Relaxed point defects in Al2TiO5 (Amm2)

Each is one defect in a periodic cell, named by the atoms that it adds and removes. Nearby atoms may have rearranged, and its site needn't be the most stable one. Unless it was free, the lattice is the bulk crystal's, which may come from another functional.

One interstitial He atom (Al20HeO50Ti10), relaxed in r2SCAN with the lattice free:
81
Lattice="9.5441 0 0 -9.5441 0 9.4442 9.5441 -9.0693 -14.1663" pbc="T T T"
O 10.808 -9.058 -13.743
O 17.861 -9.058 -13.743
Ti 12.511 -9.058 -12.952
Ti 16.158 -9.058 -12.952
Al 9.563 -9.058 -12.388
O 14.335 -9.058 -11.823
O 7.903 -9.058 -11.25
O 11.222 -9.058 -11.25
Al 14.335 -7.23 -11.255
Al 7.863 -7.24 -10.779
Al 11.262 -7.24 -10.779
O 13.013 -7.217 -9.984
O 15.656 -7.217 -9.984
He 4.79 -9.058 -9.324
O 8.327 -7.238 -9.018
O 10.798 -7.238 -9.018
Ti 6.628 -7.24 -8.233
Ti 12.497 -7.24 -8.233
O 3.08 -9.058 -7.676
O 6.501 -9.058 -7.676
Al 9.563 -7.242 -7.65
O 6.425 -5.432 -7.702
O 12.7 -5.432 -7.702
O 4.79 -7.267 -7.125
O 9.563 -9.058 -7.039
O 9.563 -5.424 -7.039
Al 4.79 -9.058 -6.515
O 7.914 -7.233 -6.525
O 11.211 -7.233 -6.525
Al 4.79 -5.439 -6.536
Al 1.727 -9.058 -6.068
Al 7.854 -9.058 -6.068
Al 7.865 -5.426 -6.053
Al 11.26 -5.426 -6.053
O 3.482 -9.058 -5.253
O 6.099 -9.058 -5.253
O 3.48 -5.435 -5.263
O 6.101 -5.435 -5.263
O 8.319 -5.423 -4.294
O 10.806 -5.423 -4.294
Ti 2.97 -5.429 -3.514
Ti 6.611 -5.429 -3.514
O 3.152 -7.242 -2.982
O 6.429 -7.242 -2.982
O 3.156 -3.614 -2.98
O 6.425 -3.614 -2.98
Al 9.563 -5.428 -2.938
O 4.79 -5.424 -2.393
O 4.79 -1.779 -2.403
O 0.018 -7.245 -2.319
O 9.563 -3.622 -2.317
O 1.675 -5.43 -1.812
O 7.906 -5.43 -1.812
Al 4.79 -3.608 -1.814
O 1.667 -1.814 -1.803
O 7.914 -1.814 -1.803
Al 1.716 -3.62 -1.331
Al 7.865 -3.62 -1.331
O 3.48 -3.611 -0.541
O 6.101 -3.611 -0.541
O -1.225 -3.624 0.428
O 1.262 -3.624 0.428
Ti -2.933 -3.617 1.208
Ti 2.97 -3.617 1.208
O 3.152 -1.804 1.74
O 6.429 -1.804 1.74
Al 0.018 -3.618 1.784
O 4.79 -3.622 2.329
O 0.018 -1.802 2.403
O -1.638 -3.617 2.911
O 1.675 -3.617 2.911
Al 4.79 -1.816 2.912
Al -1.681 -1.807 3.388
Al 1.718 -1.807 3.388
O -3.432 -1.83 4.182
O 3.469 -1.83 4.182
O -1.217 -1.808 5.149
O 1.254 -1.808 5.149
Ti -6.591 -1.806 5.934
Ti -2.916 -1.806 5.934
Al 0.018 -1.805 6.516
